Relaxed structures from a DFT study of an O vacancy near the interface of monoclinic HfO2(001) on amorphous SiO2

They can include metastable forms and reference structures, such as a clean host or a free molecule. Learned potentials proposed many of the starting structures, and made any amorphous part.

A periodic cell (Hf100O355Si78), relaxed in HSE06:
533
Lattice="11.5873 11.5557 0 -11.3424 11.5557 0 0 0 26.6217" pbc="T T T"
O -0.974 1.821 0.117
O 0.508 4.076 0.071
O 2.872 8.644 0.095
O -3.531 8.834 0.11
O 7.912 8.815 0.076
O -8.018 11.329 0.093
O 3.439 11.326 0.094
O -0.858 13.379 0.112
O 0.612 15.638 0.055
O 2.99 20.198 0.091
O 1.175 6.734 0.216
O 1.285 18.293 0.202
O -5.173 15.713 0.318
O 6.279 15.704 0.316
O -1.833 5.299 0.532
O 0.584 9.306 0.518
O -8.566 13.857 0.518
O 2.894 13.858 0.514
O -1.775 16.875 0.456
O 0.699 20.862 0.508
O -3.892 11.812 0.62
O 7.572 11.804 0.63
Hf -5.782 11.408 0.681
Hf 5.681 11.402 0.676
O -6.02 7.023 0.757
O 5.442 7.011 0.756
Hf 3.534 6.781 0.948
Hf -1.472 9.014 0.979
Hf 3.66 18.34 0.951
Hf -1.361 20.566 0.954
Hf 0.779 2.232 1.23
Hf 0.896 13.788 1.223
Hf -3.71 4.487 1.256
Hf -3.578 16.036 1.266
Hf -2.226 12.339 1.412
Hf 9.239 12.342 1.413
Hf 4.845 14.749 1.395
Hf -6.614 14.753 1.394
Hf 0.124 5.586 1.595
Hf -9.066 10.099 1.552
Hf 2.401 10.1 1.555
Hf 0.231 17.147 1.568
Hf -4.651 7.992 1.68
Hf 6.81 7.989 1.668
O 3.612 4.901 1.76
O -10.151 11.87 1.782
O 1.31 11.872 1.781
O -3.033 14.232 1.827
O 8.431 14.241 1.821
O 3.737 16.462 1.763
O -5.615 9.734 1.891
O 5.842 9.726 1.881
O -0.84 7.353 2.011
O -0.737 18.902 1.987
O -1.342 10.689 2.403
O 10.121 10.687 2.397
O -5.878 13.003 2.363
O 5.589 13.008 2.369
O -3.726 6.168 2.469
O 1.021 15.336 2.538
O -3.61 17.723 2.467
O 0.906 3.775 2.554
O -8.187 8.355 2.568
O 3.278 8.356 2.569
O -0.645 1.744 2.747
O -2.854 8.667 2.725
O 8.605 8.67 2.706
O -0.526 13.3 2.741
O 1.674 6.269 2.826
O -7.617 10.961 2.787
O 3.853 10.964 2.783
O -5.047 15.568 2.836
O 6.423 15.575 2.832
O 1.779 17.825 2.809
O -1.142 5.116 3.236
O -7.8 14.409 3.231
O 3.659 14.411 3.227
O -1.046 16.662 3.197
O 1.245 9.739 3.275
O -3.207 12.107 3.288
O 8.266 12.116 3.29
O 1.366 21.292 3.268
O -5.584 7.581 3.491
O 5.882 7.582 3.489
Hf 2.619 4.617 3.7
Hf -1.974 6.969 3.716
Hf -6.632 9.35 3.749
Hf 4.834 9.349 3.745
Hf -11.13 11.555 3.656
Hf 0.334 11.557 3.657
Hf -4.201 13.842 3.695
Hf 7.268 13.849 3.693
Hf 2.736 16.177 3.688
Hf -1.86 18.525 3.7
Hf -7.377 12.609 4.034
Hf 4.092 12.611 4.03
Hf 1.767 7.932 4.134
Hf -2.803 10.298 4.105
Hf 8.664 10.298 4.096
Hf 1.886 19.486 4.127
Hf -0.606 3.352 4.166
Hf -5.152 5.691 4.18
Hf -0.489 14.911 4.151
Hf -5.032 17.246 4.177
O -9.409 12.344 4.417
O 2.058 12.346 4.41
O -2.609 3.04 4.514
O 4.318 5.39 4.484
O -4.813 10.025 4.466
O 6.653 10.035 4.454
O -2.49 14.591 4.511
O 4.44 16.946 4.48
O -0.241 7.56 4.57
O -0.124 19.115 4.553
O -0.922 10.557 5.049
O 10.544 10.554 5.046
O -5.485 12.871 5.039
O 5.984 12.874 5.038
O 1.308 3.638 5.111
O -3.249 5.933 5.123
O 1.424 15.196 5.095
O -3.129 17.489 5.113
O -7.825 8.252 5.159
O 3.642 8.252 5.16
O -0.31 1.468 5.344
O 4.379 10.724 5.346
O -0.19 13.026 5.335
O 2.066 6.078 5.418
O -2.511 8.385 5.379
O -7.087 10.722 5.352
O -4.738 15.333 5.392
O 6.729 15.337 5.39
O 2.187 17.635 5.404
O -2.393 19.943 5.361
O 1.364 8.972 5.922
O -3.186 11.301 5.927
O 8.283 11.297 5.924
O -7.747 13.602 5.907
O 3.719 13.605 5.901
O -0.846 15.948 5.944
O 1.484 20.528 5.914
O -0.965 4.384 5.964
O 5.956 6.593 6.05
O -5.509 6.599 6.051
Hf 1.595 1.74 6.292
Hf -0.609 8.621 6.347
Hf -5.184 10.962 6.3
Hf 6.284 10.965 6.292
Hf 1.717 13.296 6.281
Hf -2.861 15.612 6.345
Hf -0.492 20.181 6.334
Hf -2.981 4.058 6.35
Hf 3.928 6.359 6.378
Hf 4.05 17.916 6.372
Hf -8.359 9.656 6.746
Hf 3.109 9.658 6.744
Hf -1.438 11.975 6.712
Hf 10.028 11.975 6.715
Hf -6.025 14.308 6.723
Hf 5.442 14.308 6.718
Hf 0.776 5.066 6.797
Hf -3.764 7.349 6.798
Hf 0.896 16.622 6.78
Hf -3.642 18.907 6.786
O -9.321 11.449 7.049
O 2.139 11.448 7.039
O 4.366 4.533 7.143
O -4.743 9.127 7.112
O 6.715 9.126 7.096
O -2.37 13.793 7.133
O 9.097 13.793 7.136
O 4.494 16.093 7.14
O -0.148 6.856 7.24
O -0.027 18.414 7.224
O -0.585 10.28 7.646
O -0.46 21.834 7.644
O 1.657 3.354 7.726
O -5.134 12.606 7.662
O 6.335 12.608 7.658
O 1.776 14.913 7.706
O -2.89 5.657 7.774
O -7.461 7.96 7.767
O 4.003 7.961 7.767
O -2.77 17.213 7.762
O -6.677 10.52 7.938
O 4.789 10.522 7.928
O 0.229 12.845 7.945
O 0.11 1.29 7.958
O 2.453 5.918 8.04
O -2.106 8.192 8.042
O -4.317 15.18 7.994
O 7.15 15.182 7.996
O 2.574 17.475 8.029
O -1.985 19.752 8.022
O 2.012 9.304 8.506
O -2.516 11.635 8.52
O 8.955 11.641 8.519
O 4.407 13.99 8.537
O 2.135 20.86 8.506
O -0.301 4.708 8.627
O -7.055 13.99 8.551
O -0.184 16.264 8.607
O -4.795 7.034 8.684
O 6.674 7.04 8.675
Hf -5.792 8.807 8.945
Hf 5.675 8.812 8.936
Hf -10.364 11.118 8.884
Hf 1.092 11.115 8.873
Hf -3.43 13.428 8.902
Hf 8.042 13.43 8.905
Hf 3.33 4.211 8.977
Hf 3.452 15.767 8.967
Hf -1.227 6.512 9.076
Hf -1.105 18.071 9.056
Hf -6.637 12.152 9.297
Hf 4.831 12.154 9.285
Hf 0.17 2.894 9.388
Hf -4.354 5.205 9.439
Hf -2.085 9.833 9.364
Hf 9.387 9.833 9.356
Hf 0.286 14.451 9.367
Hf -4.234 16.766 9.43
Hf 2.621 19.111 9.45
Hf 2.497 7.559 9.454
O -4.068 9.528 9.745
O 7.398 9.547 9.72
O -8.63 11.819 9.685
O 2.835 11.813 9.664
O -1.818 2.439 9.876
O 0.534 7.109 9.922
O -1.701 13.995 9.862
O 5.229 16.449 9.865
O -6.24 16.458 9.853
O 0.656 18.664 9.909
O -0.205 10.134 10.201
O -0.078 21.696 10.203
O 2.038 3.18 10.329
O -4.75 12.402 10.258
O 6.716 12.403 10.253
O 2.149 14.737 10.296
O -2.493 5.372 10.397
O -7.032 7.737 10.391
O 4.434 7.744 10.388
O -2.371 16.935 10.383
O -6.32 10.229 10.519
O 5.146 10.235 10.509
O 0.594 12.548 10.545
O -4 14.849 10.533
O 7.468 14.849 10.533
O 0.479 1 10.564
O 2.843 5.606 10.631
O 2.965 17.158 10.62
O -1.765 7.907 10.747
O -1.643 19.48 10.714
O 2.12 8.835 11.107
O -2.489 10.948 11.143
O 8.98 10.956 11.136
O -7.013 13.166 11.092
O 4.447 13.178 11.066
O 2.242 20.399 11.098
O -0.084 15.425 11.24
O -0.199 3.871 11.261
O -4.736 6.125 11.537
Hf 2.45 12.764 11.523
O -4.616 17.682 11.501
Hf -2.237 3.631 11.591
Hf 4.723 5.932 11.616
Hf -4.396 10.456 11.614
Hf 7.07 10.466 11.598
Hf -9.01 12.78 11.556
Hf -2.119 15.18 11.577
Hf 4.845 17.481 11.623
Hf 0.127 8.246 11.715
Hf 0.245 19.815 11.695
Hf -0.699 11.528 11.832
Hf 10.763 11.54 11.838
Hf -5.204 13.759 11.801
Hf 6.258 13.759 11.795
Hf -7.611 9.474 11.903
Hf 3.863 9.47 11.897
Hf 1.576 4.592 12.038
Hf 1.686 16.147 12.012
O 3.028 11.141 12.346
Hf -3.038 7.04 12.419
O -3.934 8.762 12.407
O 7.527 8.763 12.361
O -8.444 11.143 12.358
Hf -2.924 18.593 12.37
O -6.31 15.428 12.472
O 5.138 15.412 12.493
O 1.591 18.427 12.544
O 1.479 6.868 12.568
O -0.441 9.833 12.711
O -0.316 21.397 12.706
O -1.695 13.205 12.787
O 9.765 13.209 12.804
O 2.668 14.447 12.835
O 2.579 2.908 12.897
O -4.129 12.23 12.878
O 7.334 12.235 12.877
O -7.461 7.714 13
O 4.016 7.715 12.999
O -3.711 14.626 13.045
O 7.744 14.633 13.039
O -2.098 4.941 13.099
O -6.012 10.532 13.085
O 5.464 10.514 13.081
O -1.99 16.513 13.061
O -0.954 7.064 13.182
O -10.642 12.216 13.168
O 0.822 12.2 13.152
O -0.849 18.635 13.153
O 3.305 5.397 13.261
O 3.413 16.946 13.253
Si 4.12 14.662 13.539
Si 2.729 6.886 13.588
O 4.903 13.157 13.601
Si -3.078 13.257 13.641
Si 8.375 13.268 13.648
Si -7.301 14.721 13.576
O 0.6 16.337 13.628
Si 2.836 18.434 13.571
O 0.493 4.771 13.653
O -6.546 13.192 13.651
Si -0.855 5.575 13.943
Si -0.748 17.144 13.905
Si -6.3 11.623 14.247
Si 5.161 11.609 14.234
O 1.605 9.809 14.278
O -3.263 18.492 14.346
O 1.728 21.37 14.265
O -3.309 6.934 14.412
Si -10.633 11.276 14.474
Si 0.838 11.274 14.468
O 2.402 18.937 15.046
O 2.306 7.398 15.064
O -0.662 11.017 15.07
O 10.788 11.022 15.059
O -7.529 11.068 15.093
O 3.936 11.05 15.082
O 4.001 15.073 15.051
O -7.269 15.248 15.064
O -3.117 13.216 15.262
O 8.318 13.252 15.27
O -5.174 11.774 15.382
O 6.269 11.81 15.378
O -1.005 5.363 15.546
O 8.969 9.113 15.547
O -0.93 16.94 15.498
Si 1.728 20.333 15.523
Si 1.623 8.789 15.551
O -2.491 9.138 15.601
O -9.826 11.929 15.739
O 1.65 11.957 15.714
Si -3.138 7.653 15.828
Si -3.111 19.222 15.755
O 0.081 8.644 15.996
Si -1.09 9.786 16.042
O 0.185 20.202 15.954
Si -0.991 21.331 16.009
Si -4.41 12.896 16.236
Si 7.008 12.952 16.23
Si -8.562 11.082 16.314
Si 2.909 11.119 16.308
O 6.776 7.878 16.396
O 6.104 14.296 16.429
O -4.589 7.743 16.511
O -5.308 14.229 16.483
Si -6.675 15.104 16.549
Si 4.708 15.131 16.488
O -8.995 9.547 16.664
O 2.471 9.591 16.684
O 4.876 16.703 16.788
O -2.225 6.959 17.01
Si -1.084 17.392 17.034
O -2.309 18.437 16.955
O 4.919 5.031 17.112
Si -1.054 5.848 17.083
O -7.849 14.407 17.398
O 0.405 6.42 17.53
O 10.23 10.322 17.507
O -1.196 10.354 17.532
O 3.632 14.513 17.509
O 0.278 18.104 17.541
O -6.855 7.69 17.649
O 4.59 7.687 17.639
O -7.958 11.786 17.62
O 3.524 11.874 17.581
O -4.074 12.277 17.686
O 7.32 12.351 17.695
Si -5.341 8.274 17.816
Si 6.089 8.335 17.767
O -5.104 9.86 17.861
O 6.308 9.924 17.851
Si 4.32 17.7 17.94
O -1.316 16.195 18.14
O 2.74 17.562 18.145
O -1.37 4.72 18.244
Si 4.394 6.144 18.182
Si -8.28 13.195 18.353
Si 3.183 13.244 18.381
O 2.828 5.897 18.484
O 1.496 1.693 18.7
Si -4.409 11.047 18.71
Si 7.019 11.096 18.705
O 1.61 13.262 18.714
Si 1.303 17.924 18.766
Si 1.322 6.322 18.861
Si -1.391 10.588 19.102
Si 10.049 10.597 19.073
O -4.818 7.69 19.245
O 6.674 7.716 19.168
O 5.09 17.211 19.27
O -2.989 10.659 19.4
O 8.453 10.705 19.365
O 10.844 11.945 19.446
O -0.617 11.94 19.498
O 1.346 7.735 19.619
Si -0.673 15.931 19.633
O 1.417 19.277 19.617
Si -0.728 4.397 19.726
O -7.35 13.296 19.656
O 4.087 13.294 19.701
O 0.724 16.75 19.713
O 0.669 5.206 19.828
O -5.52 11.375 19.833
Si 0.379 1.468 19.853
Si 5.974 6.406 19.859
O -0.704 9.382 19.938
O 5.934 11.395 19.86
Si 0.498 13.037 19.874
O -0.616 20.956 19.931
O -0.428 2.845 20.004
O -0.336 14.404 20.001
Si -5.337 6.416 20.085
O -4.183 16.907 20.189
O -4.104 5.426 20.341
O -9.663 10.121 20.444
Si 0.745 8.922 20.502
O 1.821 10.142 20.463
Si 0.828 20.476 20.493
Si -6.524 12.331 20.65
Si 4.936 12.348 20.686
O -1.689 16.438 20.784
O -1.682 4.855 20.949
O -10.166 12.55 21.203
O 1.306 12.573 21.222
O 5.224 6.725 21.283
Si -3.156 16.59 21.405
O -6.018 6.808 21.508
O -7.671 11.54 21.513
O -5.511 13.247 21.493
O 5.96 13.269 21.513
Si -3.148 5 21.57
Si -9.273 11.23 21.571
Si 2.195 11.25 21.598
O 3.799 11.557 21.564
O -6.225 15.697 21.961
O 5.345 15.739 22.011
O 0.665 20.032 22.046
O 0.575 8.473 22.053
O -3.673 15.193 22.098
O 7.871 15.136 22.17
Si -5.146 14.55 22.347
Si 6.37 14.543 22.387
Si 4.935 5.673 22.473
O -3.16 17.83 22.477
Si 5.145 17.241 22.59
O -3.188 6.183 22.698
O -9.742 10.599 23.01
O 1.713 10.612 23.03
O 3.477 5.804 23.096
O 3.65 17.36 23.121
Si 0.751 9.33 23.411
Si 0.869 20.886 23.402
O -5.382 17.448 23.703
Si -3.982 18.21 23.84
O -5.476 5.83 23.876
O -0.691 9.802 23.943
O -5.303 14.026 23.88
O 6.18 14.006 23.911
O -0.565 21.371 23.941
Si -4.083 6.602 23.999
O 7.075 8.201 24.186
O -4.361 8.163 24.259
O -1.215 12.241 24.334
O 10.249 12.249 24.336
O -0.259 2.98 24.434
O 1.707 4.628 24.397
O -0.145 14.536 24.424
O 1.836 16.17 24.379
O -3.186 10.397 24.494
O 8.276 10.406 24.483
Si 3.206 5.165 24.566
O 1.333 8.409 24.602
O -7.822 12.999 24.593
O 3.646 12.984 24.595
Si 3.332 16.704 24.575
O 1.455 19.965 24.592
O -0.604 17.074 24.734
O -0.752 5.499 24.769
Si -1.659 10.75 24.8
Si 9.801 10.757 24.794
Si -6.539 13.99 24.899
Si 4.929 13.973 24.908
O 4.276 15.436 24.947
O -7.183 15.458 24.937
Si 0.317 4.344 25.083
Si 0.439 15.903 25.063
O -3.173 17.603 25.103
Si -0.381 1.603 25.218
Si -0.265 13.161 25.212
O -3.321 6.026 25.31
Si -4.195 9.408 25.298
Si 7.256 9.41 25.265
O 3.436 6.221 25.704
O -5.522 10.197 25.718
O 5.937 10.208 25.703
O -10.218 12.635 25.68
O 1.242 12.641 25.677
Si -1.683 17.781 25.701
O 3.548 17.756 25.719
Si -1.783 6.21 25.783
O -1.326 7.715 26.016
Si -8.582 12.657 25.985
Si 2.878 12.653 25.985
O -1.219 19.279 25.983
Si 1.375 8.215 26.199
Si 1.493 19.772 26.189
O -1.496 10.749 26.417
O 9.959 10.752 26.411
O -6.132 13.39 26.368
O 5.327 13.376 26.38
